Relaxed point defects in Sc5VRu6 (Cmmm)

Each is one defect in a periodic cell, named by the atoms that it adds and removes. Nearby atoms may have rearranged, and its site needn't be the most stable one. Unless it was free, the lattice is the bulk crystal's, which may come from another functional.

One V vacancy (Ru24Sc20V3), relaxed in r2SCAN:
47
Lattice="6.6932 6.6871 0 2.2311 -6.6871 6.3235 4.4621 -13.3743 0" pbc="T T T"
Sc 4.475 -8.922 0.021
Sc 8.919 -8.921 0.015
Sc 6.687 -6.694 0
Sc 4.443 -4.464 0.021
Sc 8.917 -4.473 0.005
Sc 6.679 -2.25 0.03
Sc 2.242 -2.226 0.023
Sc 4.475 -0.003 0.001
Sc 2.243 2.227 0.01
Sc 6.706 2.217 0.013
Ru 4.461 -11.256 1.646
Ru 6.698 -8.827 1.64
Ru 11.158 -8.797 1.642
Ru 2.216 -4.565 1.634
Ru 6.693 -4.555 1.633
Ru 4.457 -2.138 1.648
Ru 4.482 2.145 1.642
Ru 6.722 -13.374 1.677
Ru 4.451 -6.698 1.663
Ru 8.901 -6.687 1.667
Ru 8.932 -2.146 1.653
Ru 6.707 -0.014 1.67
V 6.697 -6.694 3.145
V 4.459 -0.021 3.146
V 8.919 -0.004 3.125
Sc 6.639 -15.598 3.199
Ru 4.467 -13.37 3.152
Sc 6.713 -11.124 3.172
Sc 4.472 -8.914 3.181
Sc 8.979 -8.905 3.199
Sc 4.455 -4.463 3.169
Sc 8.916 -4.448 3.172
Sc 6.688 -2.232 3.184
Sc 6.687 2.194 3.176
Ru 6.666 -13.372 4.644
Ru 8.947 -6.674 4.634
Ru 8.894 -15.51 4.696
Ru 8.902 -11.262 4.703
Ru 4.466 -11.218 4.726
Ru 6.721 -8.826 4.709
Ru 4.482 -6.694 4.661
Ru 2.242 -4.569 4.704
Ru 6.698 -4.558 4.703
Ru 8.933 -2.15 4.719
Ru 6.685 -0.004 4.661
Sc 2.233 -6.691 6.3
Sc 11.155 -6.749 6.268
